Relaxed structures: amorphous B74H18N8 at 2.158 g/cm³

A learned potential made each cell by melting and quenching, and DFT then relaxed it at 0 K.

A cell of the glass, at a fixed density (B83H20N9), relaxed in r2SCAN+rVV10:
112
Lattice="9.2944 0 0 0 9.2944 0 0 0 9.2944" pbc="T T T"
B 4.327 2.481 0.026
B 1.579 3.687 0.051
B 5.318 8.831 0.151
B 9.118 7.75 0.366
B 6.634 0.572 0.545
B 2.883 6.463 0.53
N 4.758 3.966 0.555
B 5.697 7.19 0.564
H 1.034 8.069 0.609
B 3.754 0.147 0.673
N 3.395 1.589 0.715
B 7.555 7.148 0.912
B 8.168 9.055 1.026
H 6.322 1.589 1.108
H 5.623 3.815 1.087
B 1.345 5.43 1.133
B 2.055 2.269 1.168
B 1.559 7.156 1.273
B 3.846 4.905 1.381
B 4.329 6.647 1.388
B 3.102 8.019 1.44
B 6.529 8.396 1.505
B 2.293 4.054 1.574
H 8.177 2.692 1.732
H 7.395 4.676 1.717
B 8.954 0.332 2.419
B 0.977 1.542 2.475
B 8.537 1.98 2.612
B 7.388 5.275 2.75
B 0.989 6.407 2.664
H 3.548 1.134 2.762
B 2.012 7.817 2.765
B 3.231 4.313 2.909
B 1.472 4.769 2.912
B 4.311 5.73 2.859
B 7.127 7.016 2.882
B 3.781 7.419 2.937
H 5.986 2.799 3.088
B 6.268 8.804 3.244
B 1.131 9.171 3.244
B 8.728 6.407 3.269
B 7.584 0.674 3.406
B 2.602 6.119 3.533
B 5.847 5.775 3.58
N 3.493 1.468 3.732
N 0.504 4.066 3.732
B 3.607 2.949 3.818
B 0.382 2.622 3.94
B 1.854 1.282 3.996
N 6.345 2.988 4.026
B 8.593 4.841 4.028
B 7.69 2.197 4.101
B 6.858 4.434 4.144
B 4.701 8.285 4.175
B 8.856 9.024 4.244
B 6.34 7.465 4.335
B 8.083 7.586 4.317
B 4.415 0.601 4.691
H 4.002 3.273 4.907
B 1.201 9.26 5.01
B 7.731 0.855 5.094
B 8.859 6.23 5.092
B 2.603 6.361 5.128
B 5.386 2.707 5.247
B 5.355 6.621 5.251
B 1.123 1.658 5.536
B 8.757 2.187 5.478
B 5.994 5.052 5.543
H 6.802 0.424 5.639
B 7.748 5.091 5.609
N 4.948 1.389 5.737
H 2.32 3.939 5.735
B 3.728 7.619 5.702
B 1.984 7.965 5.747
B 7.264 6.843 5.802
B 1.082 6.402 5.873
B 9.116 0.538 5.963
N 5.605 3.766 6.148
B 4.003 5.947 6.055
H 8.571 3.042 6.245
B 2.452 4.998 6.238
H 1.816 2.133 6.384
H 7.991 4.56 6.633
B 5.29 1.139 7.17
B 2.91 8.254 7.244
B 1.348 7.455 7.271
B 1.223 5.814 7.443
B 4.239 7.152 7.375
B 7.385 7.509 7.384
B 8.341 9.198 7.38
B 5.33 3.526 7.485
H 8.32 2.725 7.636
H 3.029 0.075 7.667
B 3.808 5.427 7.655
B 9.157 7.824 7.946
B 6.368 0.053 8.001
N 4.889 2.252 8.032
B 2.193 4.693 8.093
B 2.709 6.747 8.226
B 5.677 7.652 8.159
H 6.419 5.148 8.421
N 8.013 2.41 8.549
B 5.108 4.7 8.541
B 7.815 0.978 8.649
B 6.734 6.369 8.733
B 8.503 6.392 8.799
H 7.288 3.014 8.91
H 0.097 3.858 8.904
B 0.484 5.059 8.936
B 9.222 9.258 8.862
H 0.963 0.528 8.986
H 1.297 2.393 9.269

A cell of the glass, at a fixed density (B84H21N9), relaxed in r2SCAN+rVV10:
114
Lattice="9.3294 0 0 0 9.3294 0 0 0 9.3294" pbc="T T T"
B 2.669 6.769 0.084
B 7.89 2.618 0.204
B 6.343 7.667 0.214
H 1.091 8.752 0.205
B 0.892 6.275 0.424
H 2.769 0.485 0.534
B 7.543 9.06 0.468
B 4.936 1.987 0.552
H 2.894 2.478 0.653
B 2.226 5.217 0.68
N 6.23 4.762 0.755
H 1.394 2.758 1.033
B 6.298 3.217 1.034
H 7.182 5.072 1.013
B 1.341 7.914 1.014
H 0.309 1.042 1.124
B 8.472 1.223 1.085
B 5.022 8.643 1.16
B 3.658 5.93 1.312
B 7.752 7.63 1.275
B 3.287 7.627 1.418
B 3.317 0.018 1.473
B 5.278 5.632 1.601
B 9.249 6.949 1.693
B 8.016 2.887 1.895
B 0.805 5.303 2.007
B 6.129 7.37 1.958
B 4.687 0.845 2.063
B 4.884 2.568 2.24
B 1.593 3.047 2.173
B 7.631 9.268 2.151
B 9.278 3.909 2.28
B 2.644 4.871 2.386
B 2.281 8.378 2.531
B 5.992 9.126 2.554
B 6.538 2.961 2.789
B 0.596 8.223 2.787
B 3.282 3.228 2.889
B 7.834 1.469 2.971
B 3.196 6.792 3.029
B 2.991 0.528 3.069
B 5.844 5.97 3.199
B 5.808 1.502 3.343
B 0.286 2.659 3.328
B 2.059 1.936 3.38
B 0.16 6.661 3.383
B 8.615 9.147 3.531
B 1.822 5.671 3.61
B 6.497 4.405 3.669
B 6.254 7.586 3.687
B 1.652 7.339 3.88
B 4.544 6.74 4.121
B 8.982 1.246 4.305
B 3.286 4.376 4.252
B 7.967 6.538 4.447
B 3.86 0.147 4.481
B 7.672 8.168 4.525
B 8.042 4.846 4.631
B 4.924 4.985 4.644
B 2.744 2.793 4.736
B 0.966 2.265 4.836
B 0.239 3.939 4.79
B 5.561 8.846 4.811
B 5.196 1.218 4.863
H 1.716 7.642 4.995
B 1.802 4.679 5.115
B 6.583 4.147 5.317
B 4.248 7.982 5.433
B 3.624 1.554 5.536
B 4.439 6.217 5.818
B 2.972 9.17 5.9
B 9.328 1.344 5.953
B 7.62 1.641 6.007
H 1.826 8.962 5.978
B 6.276 0.571 6.094
B 7.506 5.614 6.128
N 7.13 3.059 6.249
B 7.657 7.528 6.162
B 8.381 4.033 6.262
B 5.715 5.248 6.329
N 1.944 5.445 6.394
B 5.678 8.256 6.44
H 0.341 0.349 6.503
B 0.526 2.883 6.498
B 5.009 1.725 6.613
B 3.05 6.179 6.761
H 1.095 5.648 6.947
H 8.397 8.042 6.946
B 6.367 6.725 6.98
B 3.655 0.786 7.141
B 3.911 8.379 7.178
B 5.963 2.924 7.384
N 1.65 2.922 7.528
B 5.248 0.176 7.569
N 5.417 4.418 7.607
H 4.395 4.376 7.653
H 2.029 7.664 7.709
H 8.067 0.827 7.777
N 2.96 7.26 7.899
H 2.676 0.888 7.99
B 2.759 2.19 7.979
H 1.606 3.811 8.02
H 9.123 5.111 8.361
H 8.662 6.668 8.404
N 0.135 6.057 8.506
N 6.174 6.639 8.47
B 5.942 5.281 8.729
H 8.537 3.321 8.82
B 7.595 1.064 8.855
B 6.314 2.231 8.899
B 5.862 0.405 9.095
N 3.593 2.565 9.219
H 3.73 3.577 9.234
H 2.179 4.314 9.288

A cell of the glass, at a fixed density (B83H20N9), relaxed in r2SCAN+rVV10:
112
Lattice="9.2944 0 0 0 9.2944 0 0 0 9.2944" pbc="T T T"
B 6.007 2.713 0.021
B 1.472 4.14 0.104
B 8.489 0.545 0.227
H 8.086 6.17 0.183
H 1.688 6.833 0.32
B 7.847 5.12 0.686
B 6.269 4.224 0.768
B 3.054 4.606 0.849
B 4.307 8.803 0.822
B 9.224 3.718 0.87
B 4.655 7.074 0.927
B 2.605 9.196 0.899
B 2.536 1.74 1.347
H 5.955 6.981 1.265
B 5.926 2.122 1.598
B 1.573 7.901 1.628
N 8.29 0.201 1.749
H 0.462 7.476 1.717
B 5.226 0.58 1.861
H 8.257 8.478 1.87
B 1.041 2.171 2.149
B 8.61 4.858 2.212
B 6.778 5.121 2.191
B 3.469 0.437 2.279
B 6.938 0.807 2.301
B 4.181 1.97 2.321
B 3.852 6.472 2.369
B 0.178 0.818 2.612
B 6.128 3.59 2.63
B 3.208 4.725 2.572
H 0.006 5.752 2.562
B 5.682 6.586 2.566
B 8.977 3.114 2.67
B 7.337 2.361 2.97
B 2.561 7.61 3.024
B 4.849 5.183 3.168
B 4.565 3.503 3.254
B 7.646 4.023 3.382
N 1.992 4.565 3.446
B 5.845 0.018 3.519
N 3.07 9.041 3.604
B 1.35 3.202 3.715
N 0.66 0.212 3.83
H 8.124 6.695 3.923
B 5.632 7.686 4.013
N 8.345 7.681 4.003
B 0.383 8.083 4.022
B 6.97 1.035 4.12
B 3.914 2.291 4.137
B 1.325 5.54 4.156
N 1.555 7.055 4.159
H 5.18 5.275 4.303
B 4.339 8.912 4.394
H 7.551 4.36 4.527
B 7.221 8.458 4.545
B 1.924 0.698 4.565
N 2.399 2.251 4.615
B 5.198 1.096 4.878
B 0.039 3.482 4.898
H 2.053 7.198 5.05
H 3.685 5.28 5.142
B 5.167 2.848 5.186
N 0.505 4.942 5.306
B 4.618 7.688 5.529
H 3.76 6.915 5.575
B 7.629 0.71 5.7
B 6.304 7.317 5.679
H 9.097 5.535 5.757
H 6.815 6.245 5.801
B 8.478 2.403 6
B 4.393 0.096 6.14
N 1.741 0.304 6.13
B 6.649 2.363 6.094
B 2.522 3.127 6.056
B 3.327 4.76 6.115
H 1.716 8.578 6.199
B 1.648 4.634 6.365
H 9.097 7.551 6.376
B 4.205 3.357 6.484
B 5.932 0.673 6.643
B 7.036 8.629 6.618
B 0.377 0.691 6.826
H 2.546 6.958 6.967
B 5.404 8.175 7.039
B 8.683 8.499 6.969
B 3.016 0.634 7.093
H 5.569 5.303 7.157
B 2.639 5.842 7.344
B 0.134 2.329 7.438
B 3.077 2.368 7.519
B 1.444 3.346 7.527
B 4.55 4.809 7.519
B 7.67 2.791 7.642
B 6.067 1.969 7.737
B 1.135 5.036 7.94
H 0.059 5.545 7.875
B 4.605 3.048 8.124
B 7.742 8.664 8.423
B 0.198 8.808 8.433
B 0.671 1.193 8.603
B 4.56 7.836 8.595
B 3.166 8.873 8.621
B 7.212 1.351 8.749
B 2.369 1.184 8.806
B 3.921 5.85 9.041
H 7.166 7.823 9.02
B 8.675 2.252 9.1
B 7.593 3.721 9.053
B 2.214 5.725 9.061
B 1.629 8.166 9.137
B 2.973 2.949 9.24
B 4.657 4.318 9.28

A cell of the glass, at a fixed density (B83H20N9), relaxed in r2SCAN+rVV10:
112
Lattice="9.2944 0 0 0 9.2944 0 0 0 9.2944" pbc="T T T"
B 8.649 0.391 0.059
B 1.396 2.612 0.095
B 8.31 6.654 0.133
B 2.943 3.274 0.153
H 5.304 7.62 0.229
B 7.895 3.957 0.408
B 1.637 7.751 0.393
B 6.929 5.629 0.572
H 4.607 1.175 0.751
B 4.44 2.997 0.787
B 0.193 3.791 1.009
B 2.715 4.89 0.961
H 4.574 5.556 1.038
B 0.479 6.708 1.012
B 4.865 7.943 1.276
B 3.141 8.364 1.408
B 1.885 3.475 1.465
B 1.081 5.165 1.509
B 4.433 0.331 1.614
N 8.639 0.326 1.596
B 6.643 4.262 1.638
N 5.308 3.534 1.675
N 3.845 5.47 1.769
H 0.297 0.068 1.881
H 8.519 1.285 1.939
B 8.092 7.015 1.897
B 8.138 3.412 2.031
B 3.808 6.921 2.238
B 7.651 8.635 2.301
B 6.643 5.933 2.367
B 5.866 8.846 2.389
H 7.928 2.348 2.494
H 2.113 3.037 2.534
B 4.437 4.374 2.595
B 3.031 0.318 2.719
H 2.189 1.154 2.714
B 0.404 6.244 2.711
B 5.422 7.147 2.774
B 9.225 4.508 3.012
B 7.409 4.482 3.143
B 2.652 7.946 3.13
B 4.675 0.673 3.326
B 8.102 6.019 3.357
H 4.983 1.755 3.69
B 1.258 7.188 3.815
B 6.954 9.24 3.788
H 6.556 2.681 3.902
B 4.081 7.239 3.919
H 7.245 1.068 4.028
H 0.589 2.734 3.956
N 0.618 3.744 4.035
N 4.32 4.14 3.988
B 8.097 7.975 3.971
B 5.344 8.433 4.064
N 6.793 3.608 4.275
B 3.619 8.955 4.289
B 5.572 4.401 4.679
B 0.15 8.584 4.694
B 7.526 6.575 4.901
H 7.498 3.483 5.011
B 3.317 4.604 5.036
B 1.382 4.249 5.149
B 6.814 8.141 5.127
B 1.798 6.071 5.199
B 3.567 6.283 5.156
B 1.407 7.78 5.414
H 2.91 2.26 5.651
B 6.286 5.559 5.707
B 2.792 8.899 5.852
B 9.127 0.378 5.96
H 6.84 1.689 6.084
B 2.581 3.329 6.06
B 4.56 5.419 6.132
B 8.159 5.691 6.149
B 0.466 5.2 6.289
B 2.745 7.182 6.279
H 5.296 2.575 6.426
H 5.048 0.365 6.661
B 7.724 1.202 6.718
B 0.917 3.52 6.725
B 6.067 7.899 6.707
B 7.754 8.761 6.746
B 0.065 1.967 6.929
B 1.216 6.68 6.934
B 3.899 4.062 7.047
B 0.197 8.238 7.05
N 5.016 8.734 7.076
B 1.076 0.52 7.155
B 6.95 5.067 7.164
B 5.704 6.332 7.154
N 5.057 3.015 7.32
B 3.644 8.332 7.315
B 2.728 0.444 7.404
H 3.31 1.417 7.709
B 2.266 3.674 7.821
H 4.701 2.233 7.882
B 1.087 4.98 7.912
B 4.291 5.659 7.867
B 6.302 3.693 7.978
B 2.753 6.883 7.994
B 7.26 6.34 8.206
B 7.285 0.325 8.262
B 8.139 1.84 8.282
B 8.318 8.158 8.364
B 0.541 1.438 8.605
B 2.813 5.124 8.579
B 5.858 5.326 8.562
B 0.768 8.927 8.6
N 7.383 3.046 8.681
H 6.216 0.353 8.753
B 2.65 8.496 8.781
B 0.147 5.243 9.292

A cell of the glass, at a fixed density (B83H20N9), relaxed in r2SCAN+rVV10:
112
Lattice="9.2944 0 0 0 9.2944 0 0 0 9.2944" pbc="T T T"
B 2.464 6.845 0.101
H 3.73 1.853 0.156
B 5.378 4.215 0.174
N 1.108 3.159 0.335
B 0.947 0.427 0.361
B 0.679 4.687 0.43
B 0.045 8.366 0.395
B 8.462 0.627 0.54
B 3.318 8.347 0.51
H 5.344 3.085 0.592
B 7.087 6.77 0.593
H 2.016 3.223 0.821
B 4.306 5.388 0.789
H 5.38 1.08 1.066
B 6.25 5.324 1.108
B 0.548 1.895 1.161
B 5.351 6.884 1.212
B 1.711 8.207 1.211
B 1.943 5.707 1.273
B 7.93 8.152 1.298
H 7.745 2.843 1.515
B 7.899 5.418 1.759
N 5.659 0.545 1.9
B 8.276 1.84 1.887
B 7.246 0.36 1.969
B 0.382 5.348 1.991
B 4.651 8.601 2.022
B 1.627 0.82 2.134
B 3.003 9.153 2.062
B 3.382 4.867 2.232
H 6.534 2.874 2.335
H 3.403 3.656 2.3
B 1.099 6.912 2.41
B 4.955 5.707 2.47
B 8.62 6.924 2.477
H 5.339 1.124 2.683
B 6.47 4.906 2.797
B 0.482 1.91 2.952
B 1.925 5.483 3.045
B 5.068 7.29 2.987
B 7.9 8.556 3.037
H 5.109 3.344 3.082
N 6.138 3.412 3.117
B 1.784 8.333 3.096
B 8.212 0.963 3.43
B 7.834 5.693 3.496
B 0.695 4.413 3.563
B 3.514 8.047 3.603
B 0.748 0.35 3.709
N 0.944 3.017 3.821
B 3.472 5.68 3.857
B 6.346 8.034 3.947
H 3.824 1.841 3.955
B 6.256 6.245 4.104
B 2.086 6.83 4.162
B 7.856 7.3 4.156
B 6.632 3.009 4.449
N 8.762 4.868 4.389
H 8.349 3.976 4.647
N 7.331 1.634 4.655
N 5.671 9.001 4.865
B 3.185 1.874 4.972
B 4.216 8.654 5.007
B 1.623 2.663 5.1
B 1.585 0.896 5.181
B 3.895 4.933 5.312
B 6.146 0.897 5.364
H 8.025 1.791 5.415
N 6.346 3.832 5.516
B 6.013 5.35 5.551
B 8.756 7.291 5.593
B 9.02 5.567 5.706
B 1.15 6.634 5.706
B 3.145 3.434 5.82
B 3.141 0.414 5.89
N 5.489 1.673 6.541
B 7.627 6.296 6.506
B 3.928 1.885 6.642
B 1.55 0.104 6.717
B 0.851 1.819 6.733
B 6.355 2.967 6.742
B 1.641 3.572 6.694
B 0.693 7.967 6.745
B 3.963 8.419 6.718
H 8.958 1.768 6.769
B 0.92 5.084 6.837
B 4.582 5.429 6.884
H 7.402 2.49 7.065
B 8.246 7.876 7.133
B 8.523 4.97 7.245
B 6.148 6.08 7.289
H 7.504 8.806 7.262
H 5.725 1.078 7.352
H 8.114 3.9 7.409
B 4.712 7.145 7.479
B 3.125 0.351 7.592
B 3.139 3.3 7.582
B 1.507 6.556 7.597
H 6.309 3.44 7.912
B 5.653 4.507 7.867
B 3.346 6.145 8.01
B 1.659 0.957 8.232
B 1.645 2.667 8.203
B 7.869 6.431 8.24
B 4.029 4.504 8.317
B 0.112 7.403 8.348
B 3.171 1.834 8.399
B 0.243 5.587 8.406
B 4.376 8.7 8.417
H 5.359 0.061 8.658
H 7.883 0.984 8.85
B 4.207 7.088 9.205

A cell of the glass, at a fixed density (B84H21N9), relaxed in r2SCAN+rVV10:
114
Lattice="9.3294 0 0 0 9.3294 0 0 0 9.3294" pbc="T T T"
N 6.538 0.297 0.057
H 7.156 7.155 0.315
B 2.143 7.636 0.44
B 4.057 7.686 0.394
N 3.622 0.959 0.523
B 0.41 2.961 0.517
B 3.262 6.184 0.617
B 7.94 3.072 0.674
H 8.764 0.739 0.77
B 8.415 4.774 0.79
H 2.726 1.276 0.921
H 2.952 3.399 0.977
B 0.761 4.807 1.014
B 6.761 5.436 1.049
B 8.772 1.753 1.364
B 6.195 0.117 1.503
B 1.685 3.403 1.514
H 1.822 7.967 1.514
H 0.19 8.45 1.706
B 4.596 0.739 1.807
B 7.391 4.123 1.917
B 4.722 8.322 1.868
H 1.574 0.998 2.055
B 3.186 3.945 2.145
B 0.988 2.016 2.223
B 7.375 2.446 2.173
B 3.175 5.625 2.172
B 7.048 6.657 2.283
B 6.031 1.53 2.503
B 1.651 4.817 2.52
B 8.915 4.972 2.483
B 6.122 5.147 2.646
B 7.365 9.035 2.676
B 9.082 8.262 2.782
B 4.522 4.727 2.931
B 6.1 7.863 2.865
H 2.563 9.227 3.009
B 8.762 1.908 3.063
B 8.536 6.522 3.144
B 1.992 3.208 3.244
B 3.71 9.25 3.228
B 4.515 1.667 3.312
B 8.103 3.557 3.337
B 4.449 7.598 3.433
B 3.788 3.17 3.544
B 1.979 6.134 3.589
B 8.503 0.354 3.726
B 3.742 6.097 3.693
B 6.832 6.365 3.868
B 0.66 7.201 3.864
B 1.365 4.55 4.222
B 0.527 8.886 4.328
B 6.874 9.236 4.297
B 5.896 1.374 4.354
B 8.992 4.569 4.387
H 1.453 0.27 4.492
B 5.795 7.822 4.573
B 4.196 4.569 4.678
B 4.223 0.864 4.772
B 2.668 3.626 4.891
B 7.46 3.698 4.947
B 4.141 8.424 4.908
H 6.501 4.496 4.965
B 2.7 5.404 5.016
B 8.45 6.303 4.95
N 6.749 2.344 5.31
B 5.505 9.314 5.378
H 3.543 1.447 5.52
B 8.551 9.098 5.543
H 7.51 1.714 5.6
B 6.672 6.766 5.569
B 0.419 7.695 5.577
H 2.473 2.966 5.858
B 8.453 4.715 5.937
B 5.317 4.739 6.012
B 6.904 8.481 5.957
H 8.76 0.688 6.301
B 8.213 7.438 6.301
B 3.439 7.745 6.34
B 5.881 2.449 6.532
B 2.739 6.187 6.482
N 5.774 6.088 6.626
H 2.633 0.818 6.823
B 1.619 7.603 6.828
H 0.54 3.471 7.044
N 5.516 3.728 7.042
B 5.739 9.237 7.061
B 0.337 4.634 7.235
B 4.435 6.643 7.247
B 2.758 9.078 7.307
N 5.769 1.369 7.405
B 8.189 5.31 7.489
B 1.561 5.772 7.575
B 4.339 8.384 7.754
B 6.651 5.995 7.909
H 7.713 2.854 8.027
B 8.441 7.004 7.967
B 6.091 3.994 8.312
H 3.199 4.091 8.251
B 3.052 5.278 8.328
B 6.474 8.61 8.383
B 1.511 8.72 8.365
H 0.712 0.259 8.522
B 0.827 7.182 8.53
B 6.389 1.497 8.645
N 7.083 7.321 8.627
B 9.3 5.57 8.725
H 0.811 2.631 8.776
N 7.036 2.871 8.808
B 4.512 6.055 8.874
B 3.251 8.982 8.986
N 5.859 5.243 9.093
H 3.918 1.683 9.192
B 1.663 5.923 9.32
